Relaxed structures: SrZnIn2Sn

Superlattices of SrZnIn2Sn and SrZnIn2Pb were built with (001) interfaces. Each has n planes of Sn and then n of Pb, and n was varied. Each stands free: its atoms and lattice relaxed, so the two kinds of layer share one in-plane lattice. The two pure crystals are given unstrained, in the same structure.

SrZnIn2Sn (I4mm), relaxed in PBEsol:
{"group": "I4mm", "cell": {"a": 4.74, "c": 11.527}, "sites": [["In", "4b", 0, 0.5, 0.2447], ["Sn", "2a", 0, 0, 0.4032], ["Sr", "2a", 0, 0, 0.0022], ["Zn", "2a", 0, 0, 0.6287]]}

Sr2Zn2In4SnPb (P4mm), 1 + 1 superlattice, relaxed in PBEsol (doubtful: the k-mesh, or the interpolation on it, may be too coarse):
{"group": "P4mm", "cell": {"a": 4.736, "c": 11.761}, "sites": [["In", "2c", 0, 0.5, 0.2403], ["In", "2c", 0, 0.5, 0.7462], ["Pb", "1a", 0, 0, 0.4043], ["Sn", "1b", 0.5, 0.5, 0.9028], ["Sr", "1a", 0, 0, 0.0024], ["Sr", "1b", 0.5, 0.5, 0.5066], ["Zn", "1a", 0, 0, 0.6327], ["Zn", "1b", 0.5, 0.5, 0.1251]]}

Sr2Zn2In4SnPb (P4mm), 2 + 2 superlattice, relaxed in r2SCAN (doubtful: the k-mesh, or the interpolation on it, may be too coarse):
{"group": "P4mm", "cell": {"a": 4.776, "c": 23.74}, "sites": [["In", "2c", 0, 0.5, 0.1186], ["In", "2c", 0, 0.5, 0.3718], ["In", "2c", 0, 0.5, 0.6249], ["In", "2c", 0, 0.5, 0.8717], ["Pb", "1a", 0, 0, 0.2006], ["Pb", "1b", 0.5, 0.5, 0.4536], ["Sn", "1a", 0, 0, 0.7027], ["Sn", "1b", 0.5, 0.5, 0.9496], ["Sr", "1a", 0, 0, 0.5053], ["Sr", "1a", 0, 0, 0.9989], ["Sr", "1b", 0.5, 0.5, 0.2512], ["Sr", "1b", 0.5, 0.5, 0.753], ["Zn", "1a", 0, 0, 0.3151], ["Zn", "1a", 0, 0, 0.814], ["Zn", "1b", 0.5, 0.5, 0.0609], ["Zn", "1b", 0.5, 0.5, 0.5681]]}

Sr2Zn2In4SnPb (P4mm), 2 + 2 superlattice, relaxed in PBEsol (doubtful: the k-mesh, or the interpolation on it, may be too coarse):
{"group": "P4mm", "cell": {"a": 4.719, "c": 23.713}, "sites": [["In", "2c", 0, 0.5, 0.1183], ["In", "2c", 0, 0.5, 0.3716], ["In", "2c", 0, 0.5, 0.6252], ["In", "2c", 0, 0.5, 0.8717], ["Pb", "1a", 0, 0, 0.2006], ["Pb", "1b", 0.5, 0.5, 0.4538], ["Sn", "1a", 0, 0, 0.7033], ["Sn", "1b", 0.5, 0.5, 0.9498], ["Sr", "1a", 0, 0, 0.5062], ["Sr", "1a", 0, 0, 0.9991], ["Sr", "1b", 0.5, 0.5, 0.2519], ["Sr", "1b", 0.5, 0.5, 0.7533], ["Zn", "1a", 0, 0, 0.3142], ["Zn", "1a", 0, 0, 0.8135], ["Zn", "1b", 0.5, 0.5, 0.0601], ["Zn", "1b", 0.5, 0.5, 0.5675]]}

SrZnIn2Pb (I4mm), relaxed in PBEsol:
{"group": "I4mm", "cell": {"a": 4.787, "c": 11.765}, "sites": [["In", "4b", 0, 0.5, 0.2418], ["Pb", "2a", 0, 0, 0.4041], ["Sr", "2a", 0, 0, 0.0037], ["Zn", "2a", 0, 0, 0.6321]]}
